Relaxed structures from a DFT study of the Al vacancy at the threading mixed (a+c) dislocation in AlN (P63mc)

They can include metastable forms and reference structures, such as a clean host or a free molecule. Learned potentials proposed many of the starting structures, and made any amorphous part.

The defect in the dipole's cell (Al335N336, charge -3), relaxed in r2SCAN:
671
Lattice="18.421 -18.8895 1.8583 18.7425 18.8895 -2.6399 0 0 9.9566" pbc="T T T"
N 21.317 8.983 -1.516
N 16.709 11.732 -1.472
N 22.89 11.66 -1.542
Al 27.484 7.263 -1.377
N 19.829 11.696 -1.424
N 15.296 14.484 -1.385
Al 25.938 9.864 -1.261
N 18.456 14.415 -1.258
N 21.545 14.379 -1.284
Al 24.45 7.205 -1.062
Al 13.501 9.941 -1.135
Al 26.084 4.566 -0.986
Al 15.119 7.203 -0.985
Al 22.881 9.873 -0.99
Al 24.456 12.526 -1.016
N 17.299 17.144 -0.994
N 20.376 17.098 -0.989
Al 18.273 7.213 -0.87
Al 21.384 7.201 -0.894
Al 16.659 9.919 -0.934
Al 19.792 9.895 -0.884
Al 15.136 12.655 -0.938
Al 16.851 4.516 -0.78
Al 23.054 4.519 -0.812
Al 18.293 12.602 -0.798
Al 21.4 12.572 -0.822
Al 34.455 0.987 -0.69
Al 31.381 1.194 -0.717
Al 27.893 2.012 -0.731
Al 19.979 4.517 -0.748
Al 18.704 1.82 -0.558
Al 21.797 1.818 -0.577
Al 24.873 1.845 -0.645
Al 16.928 15.334 -0.622
Al 20.047 15.287 -0.587
Al 29.561 -0.54 -0.507
Al 23.612 -0.88 -0.354
Al 26.665 -0.806 -0.372
N 31.975 4.814 -0.423
Al 18.876 18.013 -0.299
Al 33.388 3.72 -0.208
Al 25.473 -3.566 -0.07
Al 9.436 0.452 -0.061
N 30.401 -4.314 -0.012
Al 3.473 0.869 0.05
N 7.084 4.411 -0.013
Al 28.659 -3.48 0.126
Al 6.537 0.778 0.054
Al 27.189 -6.25 0.229
Al 13.184 -3.675 0.237
Al 30.479 3.911 0.202
N 28.881 4.776 0.236
N 8.831 7.094 0.317
Al 5.409 3.537 0.383
N 10.371 4.266 0.495
N 27.437 7.298 0.5
N 10.407 9.908 0.481
Al 30.36 -6.128 0.568
N 8.709 -4.658 0.632
Al 8.607 3.431 0.607
N 25.894 9.902 0.623
Al 11.767 -6.366 0.699
Al 7.184 6.206 0.707
N 11.967 7.108 0.671
N 7.165 -7.263 0.794
N 24.427 7.214 0.823
N 13.524 9.934 0.781
N 32.648 -1.621 0.87
N 26.106 4.558 0.896
Al 29.03 6.43 0.902
N 15.134 7.186 0.928
N 22.856 9.891 0.902
N 24.407 12.57 0.871
Al 10.251 -9.01 0.965
Al 10.266 -3.881 0.995
N 13.687 4.409 0.981
N 18.281 7.205 1.034
N 21.38 7.199 1.003
N 16.67 9.917 0.974
N 19.785 9.902 1.016
N 15.158 12.658 0.972
Al 32.211 -3.419 1.074
N 27.985 2.009 1.137
N 16.869 4.493 1.128
N 23.071 4.508 1.079
Al 10.359 6.123 1.058
Al 27.476 9.031 1.055
N 18.286 12.616 1.105
N 21.371 12.597 1.075
Al 8.739 -6.411 1.202
N 5.81 -4.569 1.167
N 34.503 1.017 1.214
N 31.49 1.259 1.161
N 19.995 4.504 1.153
Al 11.938 8.973 1.215
N 29.568 -0.637 1.317
N 12.508 1.614 1.345
N 15.618 1.765 1.332
N 18.72 1.801 1.345
N 21.813 1.801 1.324
N 24.901 1.823 1.25
Al 26.013 6.348 1.332
N 20.008 15.318 1.315
N 16.902 15.354 1.285
Al 13.562 6.259 1.434
Al 24.42 8.983 1.384
Al 13.516 11.787 1.374
N 7.789 -1.964 1.503
N 23.618 -0.899 1.545
N 26.661 -0.815 1.503
Al 27.782 3.825 1.483
Al 15.08 9.023 1.473
Al 22.909 11.653 1.547
N 4.715 -1.833 1.602
N 11.33 -1.316 1.646
N 14.365 -0.987 1.647
N 17.453 -0.914 1.585
N 20.539 -0.907 1.555
Al 34.237 -0.805 1.565
Al 12.169 3.44 1.559
Al 16.727 6.315 1.614
Al 22.956 6.303 1.569
Al 18.229 9.012 1.594
Al 21.342 8.988 1.567
Al 16.689 11.727 1.599
N 18.849 18.053 1.6
N 22.307 -14.39 1.699
N 19.192 -14.339 1.688
Al 7.371 -3.746 1.729
Al 31.293 -0.529 1.73
Al 15.337 3.585 1.735
Al 24.675 3.632 1.667
N 33.397 3.74 1.658
Al 19.86 6.31 1.653
Al 19.825 11.688 1.655
Al 15.244 14.46 1.685
N 16.147 -14.268 1.781
N 19.256 -3.611 1.769
N 22.358 -3.618 1.759
N 25.497 -3.584 1.839
N 9.412 0.485 1.802
Al 18.476 3.614 1.797
Al 21.587 3.611 1.779
Al 18.423 14.397 1.816
Al 21.528 14.358 1.799
Al 18.81 -17.977 1.917
N 20.917 -11.687 1.856
N 24.069 -11.74 1.934
N 17.819 -11.642 1.926
N 19.424 -8.989 1.945
N 22.544 -9.02 1.94
N 20.943 -6.316 1.886
N 24.071 -6.32 1.939
N 16.184 -3.625 1.871
N 6.548 0.819 1.945
N 3.498 0.898 1.949
Al 26.557 1.027 1.897
Al 29.746 1.697 1.929
N 17.848 -6.299 1.958
Al 4.376 -3.642 1.979
N 28.689 -3.515 2.019
Al 14.138 0.839 2.025
Al 17.218 0.901 2.01
Al 20.314 0.909 1.998
Al 23.421 0.924 1.967
Al 33.004 1.976 1.97
N 14.773 -11.552 2.139
N 16.343 -8.959 2.096
N 25.692 -9.032 2.077
N 27.221 -6.267 2.139
N 13.159 -3.744 2.104
Al 28.29 -1.633 2.149
N 30.373 3.587 2.091
Al 17.266 17.131 2.085
Al 20.343 17.077 2.087
Al 17.627 -15.254 2.234
Al 20.702 -15.296 2.19
N 14.782 -6.323 2.174
Al 19.039 -1.799 2.227
Al 22.129 -1.796 2.21
Al 25.228 -1.744 2.229
Al 11.171 0.527 2.191
Al 15.963 -1.818 2.295
Al 9.493 -1.502 2.345
Al 6.331 -1.018 2.28
Al 3.22 -0.923 2.325
N 5.434 3.573 2.291
Al 19.345 -12.584 2.417
Al 22.453 -12.618 2.416
N 13.265 -8.941 2.416
Al 20.832 -4.504 2.394
Al 23.964 -4.487 2.431
Al 12.909 -1.957 2.404
Al 20.972 -9.904 2.503
Al 19.406 -7.2 2.522
Al 22.513 -7.208 2.507
N 30.408 -6.148 2.493
Al 17.753 -4.502 2.459
N 8.618 3.433 2.495
Al 31.883 4.587 2.487
Al 16.277 -12.541 2.556
N 11.704 -11.54 2.601
Al 17.884 -9.883 2.585
Al 24.099 -9.93 2.565
Al 25.656 -7.19 2.631
N 11.714 -6.317 2.578
Al 27.157 -4.397 2.618
Al 5.09 1.742 2.65
Al 2 1.803 2.636
N 7.213 6.224 2.617
Al 16.346 -7.196 2.677
Al 14.726 -4.542 2.653
Al 8.18 1.59 2.654
Al 27.244 -9.946 2.769
Al 14.835 -9.839 2.831
N 10.198 -8.961 2.844
N 10.142 -3.639 2.765
N 29.01 6.282 2.783
Al 13.294 -12.408 2.92
Al 28.803 -7.115 2.891
N 27.439 8.973 2.933
Al 13.296 -7.194 2.994
N 32.162 -3.456 2.951
Al 7.081 4.374 3.049
N 10.416 6.122 2.981
N 8.684 -6.343 3.08
Al 11.705 -4.538 3.099
Al 30.413 -4.286 3.083
N 11.974 8.954 3.132
Al 11.782 -9.834 3.235
N 25.958 6.313 3.21
N 13.59 6.241 3.345
N 24.38 8.966 3.272
N 13.549 11.779 3.289
Al 10.262 -7.233 3.445
N 27.677 3.694 3.359
Al 8.8 7.089 3.377
N 15.1 9.013 3.384
N 22.892 11.657 3.436
N 34.232 -0.755 3.46
N 12.149 3.452 3.451
N 16.723 6.299 3.52
N 22.913 6.281 3.463
N 18.227 9.008 3.497
N 21.321 8.982 3.463
Al 10.381 9.919 3.542
N 16.709 11.736 3.507
N 7.276 -3.656 3.597
N 31.327 -0.522 3.594
N 15.314 3.564 3.642
N 24.608 3.594 3.553
Al 10.424 4.3 3.583
N 19.833 6.294 3.553
Al 27.551 7.19 3.574
N 19.829 11.697 3.554
N 15.291 14.496 3.599
Al 8.829 -4.616 3.748
N 18.44 3.59 3.7
N 21.537 3.583 3.677
Al 29.421 4.495 3.692
Al 11.95 7.127 3.731
Al 25.956 9.841 3.715
N 18.453 14.419 3.721
N 21.545 14.378 3.695
N 18.842 -17.948 3.818
N 26.47 0.97 3.807
N 29.575 1.312 3.774
Al 13.502 9.945 3.842
Al 7.217 -7.249 3.894
N 4.315 -3.597 3.871
N 14.111 0.806 3.922
N 17.18 0.87 3.91
N 20.265 0.877 3.9
N 23.36 0.887 3.87
N 32.966 2.043 3.869
Al 26.165 4.572 3.947
Al 24.475 7.199 3.918
N 28.198 -1.671 3.988
Al 32.643 -1.631 3.973
Al 13.667 4.455 4.042
Al 15.121 7.204 3.993
Al 16.66 9.921 4.044
Al 22.888 9.869 3.987
Al 24.461 12.518 3.961
Al 15.135 12.663 4.041
N 20.378 17.099 3.99
N 17.301 17.156 3.989
N 20.727 -15.267 4.094
N 17.647 -15.222 4.135
N 18.995 -1.83 4.127
N 22.084 -1.829 4.112
N 25.177 -1.791 4.132
N 11.155 0.56 4.067
Al 18.277 7.213 4.108
Al 21.394 7.198 4.084
Al 19.795 9.895 4.094
N 15.92 -1.854 4.191
N 9.431 -1.381 4.248
N 6.278 -0.963 4.183
N 3.177 -0.878 4.226
Al 16.856 4.516 4.198
Al 19.992 4.517 4.229
Al 23.094 4.514 4.159
Al 18.293 12.604 4.18
Al 21.402 12.57 4.156
N 19.354 -12.559 4.316
N 22.471 -12.594 4.32
Al 5.824 -4.593 4.265
N 20.803 -4.525 4.294
N 23.946 -4.514 4.338
N 12.888 -2.011 4.284
Al 34.441 1.009 4.294
Al 24.904 1.857 4.335
Al 27.974 2.02 4.253
N 31.7 4.747 4.302
N 16.276 -12.513 4.45
N 20.972 -9.893 4.404
N 19.385 -7.204 4.419
N 22.506 -7.216 4.412
N 17.711 -4.526 4.354
Al 29.605 -0.562 4.361
Al 31.358 1.259 4.366
Al 12.508 1.678 4.415
Al 15.606 1.795 4.406
Al 18.708 1.821 4.421
Al 21.808 1.82 4.402
Al 16.922 15.343 4.355
Al 20.047 15.287 4.391
Al 17.334 -17.035 4.524
N 17.871 -9.868 4.48
N 24.112 -9.925 4.473
N 25.668 -7.203 4.541
N 14.665 -4.574 4.538
N 27.176 -4.411 4.527
N 8.134 1.652 4.546
N 1.965 1.844 4.536
N 5.056 1.788 4.55
N 16.305 -7.206 4.567
Al 7.735 -2.038 4.603
Al 20.531 -0.887 4.633
Al 23.619 -0.872 4.626
Al 26.697 -0.787 4.597
N 27.272 -9.96 4.686
N 14.797 -9.849 4.719
Al 4.68 -1.865 4.679
Al 11.296 -1.205 4.742
Al 14.352 -0.948 4.724
Al 17.443 -0.891 4.663
Al 33.165 3.769 4.722
Al 18.878 18.014 4.68
Al 19.204 -14.374 4.775
Al 22.316 -14.418 4.773
N 13.233 -12.457 4.758
N 28.841 -7.142 4.807
Al 19.249 -3.594 4.847
Al 22.354 -3.595 4.831
Al 16.16 -14.318 4.915
Al 20.921 -11.701 4.935
N 13.24 -7.219 4.877
Al 25.512 -3.553 4.902
Al 9.436 0.452 4.918
Al 17.832 -11.667 5.011
Al 24.059 -11.748 5.002
Al 19.429 -8.993 5.026
Al 22.538 -9.015 5.014
Al 17.852 -6.295 5.042
Al 20.939 -6.303 4.963
Al 24.063 -6.297 5.011
N 11.622 -4.621 4.967
N 30.45 -4.282 4.996
Al 16.185 -3.604 4.956
Al 6.536 0.779 5.033
Al 3.469 0.871 5.028
N 7.08 4.41 4.965
N 11.736 -9.866 5.113
Al 25.675 -9.019 5.141
Al 16.357 -8.981 5.191
Al 27.216 -6.207 5.194
Al 13.184 -3.676 5.216
Al 28.825 -3.251 5.22
Al 14.783 -11.644 5.27
N 10.204 -7.269 5.324
Al 14.802 -6.318 5.269
N 8.829 7.09 5.295
Al 5.403 3.538 5.36
N 27.436 7.261 5.447
Al 13.304 -8.986 5.509
Al 30.365 -6.116 5.549
N 10.369 4.265 5.472
N 29.056 4.605 5.528
N 10.406 9.899 5.459
N 8.71 -4.666 5.609
Al 8.605 3.43 5.583
N 11.967 7.105 5.649
N 25.898 9.892 5.598
Al 11.797 -11.643 5.722
Al 11.768 -6.372 5.679
Al 7.18 6.204 5.684
N 7.172 -7.278 5.774
N 26.04 4.566 5.82
N 24.428 7.213 5.806
N 13.525 9.928 5.759
N 24.41 12.566 5.848
Al 10.265 -9.026 5.95
N 32.671 -1.596 5.866
Al 29.02 6.354 5.857
N 15.134 7.184 5.906
N 22.857 9.89 5.88
Al 10.267 -3.889 5.973
Al 32.184 -3.396 6.045
N 13.687 4.408 5.959
Al 10.358 6.121 6.035
N 18.281 7.204 6.012
N 21.38 7.198 5.98
Al 27.478 8.999 6.016
N 16.67 9.915 5.952
N 19.786 9.901 5.994
N 15.158 12.652 5.95
N 5.812 -4.574 6.146
N 29.689 -1.278 6.075
N 28.033 1.932 6.13
N 16.87 4.492 6.106
N 19.994 4.503 6.13
N 23.067 4.5 6.054
N 18.286 12.614 6.083
N 21.372 12.596 6.053
Al 8.743 -6.42 6.18
N 34.476 1.038 6.196
N 24.923 1.814 6.238
Al 11.938 8.969 6.192
N 31.349 1.273 6.265
N 12.508 1.613 6.324
N 15.619 1.764 6.31
N 18.722 1.8 6.324
N 21.819 1.798 6.303
Al 27.635 3.74 6.319
Al 26.013 6.338 6.305
Al 13.517 11.779 6.35
N 20.009 15.316 6.293
N 16.901 15.351 6.262
N 17.3 -16.993 6.423
Al 13.562 6.258 6.412
Al 24.421 8.982 6.361
N 7.79 -1.967 6.481
N 20.544 -0.909 6.534
N 23.634 -0.904 6.525
N 26.734 -0.863 6.509
Al 12.169 3.44 6.537
Al 22.954 6.298 6.541
Al 15.081 9.02 6.451
Al 21.343 8.987 6.544
Al 22.91 11.652 6.524
N 4.715 -1.835 6.58
N 11.331 -1.316 6.624
N 14.366 -0.988 6.626
N 17.455 -0.916 6.564
Al 34.234 -0.793 6.552
N 33.243 3.805 6.613
Al 16.728 6.314 6.591
Al 19.859 6.309 6.63
Al 18.229 9.011 6.571
Al 16.69 11.724 6.576
Al 19.826 11.687 6.632
N 18.846 18.049 6.579
N 22.296 -14.391 6.678
N 19.161 -14.343 6.674
Al 7.372 -3.749 6.706
N 19.254 -3.613 6.747
N 22.357 -3.621 6.736
Al 31.21 -0.586 6.708
Al 15.337 3.584 6.713
Al 24.66 3.626 6.657
Al 15.243 14.453 6.653
N 16.071 -14.276 6.8
N 20.907 -11.69 6.836
N 16.183 -3.627 6.849
N 25.496 -3.605 6.814
N 9.411 0.484 6.78
Al 18.475 3.613 6.774
Al 21.582 3.608 6.755
Al 18.424 14.395 6.792
Al 21.529 14.357 6.776
Al 18.8 -17.97 6.892
N 24.063 -11.744 6.912
N 17.797 -11.648 6.905
N 19.416 -8.993 6.925
N 22.539 -9.024 6.919
N 17.842 -6.305 6.938
N 20.939 -6.318 6.864
N 24.067 -6.327 6.918
N 6.547 0.817 6.923
N 3.495 0.898 6.927
Al 23.428 0.918 6.944
Al 26.582 0.99 6.89
Al 32.975 1.997 6.927
Al 4.378 -3.645 6.956
Al 14.138 0.839 7.003
Al 17.219 0.9 6.988
Al 20.316 0.907 6.977
N 16.325 -8.975 7.081
N 25.686 -9.044 7.052
N 27.211 -6.304 7.104
N 13.158 -3.745 7.083
N 28.691 -3.614 7.113
Al 29.752 2.028 7.063
Al 17.26 17.123 7.06
Al 20.342 17.074 7.065
Al 17.574 -15.254 7.224
Al 20.684 -15.295 7.168
N 14.709 -11.606 7.155
N 14.778 -6.327 7.153
Al 19.04 -1.801 7.205
Al 22.135 -1.798 7.188
Al 25.243 -1.763 7.198
Al 28.338 -1.722 7.236
Al 11.17 0.526 7.169
Al 15.963 -1.819 7.273
Al 9.495 -1.507 7.323
Al 6.332 -1.02 7.258
Al 3.222 -0.924 7.303
N 5.429 3.572 7.268
Al 19.329 -12.586 7.395
Al 22.446 -12.621 7.394
N 13.252 -8.947 7.39
Al 17.75 -4.506 7.438
Al 20.83 -4.506 7.371
Al 23.956 -4.494 7.406
Al 12.91 -1.958 7.381
Al 16.247 -12.548 7.545
Al 20.966 -9.907 7.482
Al 24.094 -9.936 7.542
Al 19.402 -7.203 7.5
Al 22.508 -7.212 7.485
N 30.412 -6.173 7.467
N 8.615 3.432 7.472
N 11.678 -11.552 7.592
Al 17.874 -9.889 7.567
Al 25.647 -7.209 7.602
N 11.711 -6.319 7.557
Al 14.725 -4.545 7.632
Al 27.12 -4.461 7.575
Al 8.18 1.589 7.632
Al 5.089 1.741 7.628
Al 1.996 1.802 7.615
Al 31.802 4.59 7.638
N 7.211 6.221 7.595
Al 27.242 -9.951 7.746
Al 16.338 -7.207 7.656
N 10.142 -3.64 7.741
N 28.918 6.437 7.73
Al 14.805 -9.871 7.807
N 10.196 -8.967 7.827
Al 13.18 -12.574 7.88
Al 28.801 -7.127 7.865
N 32.159 -3.466 7.93
N 27.413 9.007 7.904
Al 13.292 -7.201 7.972
Al 30.402 -4.31 8.045
N 30.342 3.557 8.029
Al 7.079 4.372 8.027
N 10.415 6.12 7.959
N 8.684 -6.345 8.058
Al 11.704 -4.54 8.078
N 11.972 8.952 8.11
Al 11.777 -9.851 8.215
N 27.447 3.622 8.201
N 25.937 6.312 8.204
N 13.588 6.24 8.324
N 24.373 8.972 8.252
N 13.546 11.774 8.269
Al 10.26 -7.238 8.424
N 34.216 -0.767 8.444
N 12.148 3.451 8.429
Al 28.923 4.695 8.354
N 22.896 6.282 8.437
Al 8.798 7.085 8.355
N 15.099 9.012 8.362
N 16.72 6.298 8.498
N 19.826 6.294 8.531
N 18.226 9.007 8.475
Al 10.379 9.911 8.521
N 7.276 -3.658 8.573
N 31.256 -0.591 8.57
N 15.311 3.564 8.62
N 24.551 3.591 8.553
Al 10.424 4.299 8.561
Al 8.829 -4.618 8.727
N 29.469 1.197 8.746
N 18.432 3.589 8.678
N 21.514 3.579 8.655
Al 11.949 7.126 8.709
N 18.833 -17.945 8.795
N 4.317 -3.599 8.849
N 23.34 0.875 8.844
N 26.426 0.93 8.787
N 33.011 2.047 8.813
Al 7.219 -7.257 8.869
Al 32.616 -1.667 8.922
N 14.11 0.806 8.9
N 17.177 0.869 8.887
N 20.257 0.874 8.878
N 11.154 0.56 9.045
Al 13.665 4.454 9.02
N 20.713 -15.267 9.071
N 17.61 -15.224 9.118
N 18.992 -1.832 9.104
N 22.078 -1.835 9.089
N 25.165 -1.816 9.097
N 28.227 -1.746 9.1
Al 5.825 -4.596 9.242
N 15.919 -1.854 9.169
N 9.432 -1.383 9.227
N 6.279 -0.964 9.161
N 3.177 -0.88 9.204
N 19.342 -12.56 9.292
N 22.465 -12.596 9.297
N 17.708 -4.528 9.332
N 20.796 -4.529 9.272
N 23.927 -4.526 9.315
N 12.889 -2.01 9.261
N 16.256 -12.511 9.431
N 20.967 -9.896 9.382
N 19.381 -7.207 9.397
N 22.499 -7.222 9.39
Al 12.508 1.678 9.393
Al 15.605 1.795 9.384
Al 17.327 -17.037 9.508
N 17.864 -9.872 9.459
N 24.106 -9.932 9.451
N 16.302 -7.208 9.545
N 25.653 -7.223 9.518
N 14.664 -4.572 9.516
N 27.099 -4.481 9.489
N 8.134 1.651 9.524
N 1.971 1.842 9.515
N 5.058 1.787 9.528
Al 7.736 -2.04 9.581
Al 17.442 -0.891 9.641
Al 20.527 -0.889 9.611
Al 19.187 -14.375 9.748
Al 22.31 -14.419 9.75
N 27.268 -9.965 9.664
N 14.78 -9.85 9.689
Al 4.681 -1.867 9.657
Al 11.296 -1.205 9.72
Al 14.352 -0.947 9.702
N 13.172 -12.506 9.773
N 28.828 -7.152 9.787
Al 19.246 -3.596 9.825
Al 22.343 -3.6 9.811
Al 16.102 -14.322 9.851
Al 20.915 -11.704 9.912
N 13.239 -7.213 9.856
Al 20.935 -6.306 9.941
N 11.621 -4.615 9.946
Al 16.185 -3.603 9.934
Al 24.056 -11.752 9.98
Al 17.822 -11.671 9.99
Al 19.424 -8.996 10.004
Al 22.534 -9.02 9.992
Al 17.849 -6.297 10.019
Al 24.054 -6.306 9.989
N 11.732 -9.842 10.094
Al 25.668 -9.031 10.122
Al 14.753 -11.647 10.215
Al 16.349 -8.985 10.163
Al 14.802 -6.315 10.247
N 10.2 -7.256 10.302
Al 13.303 -8.976 10.489
Al 11.754 -11.606 10.689
N 17.314 -16.998 11.405
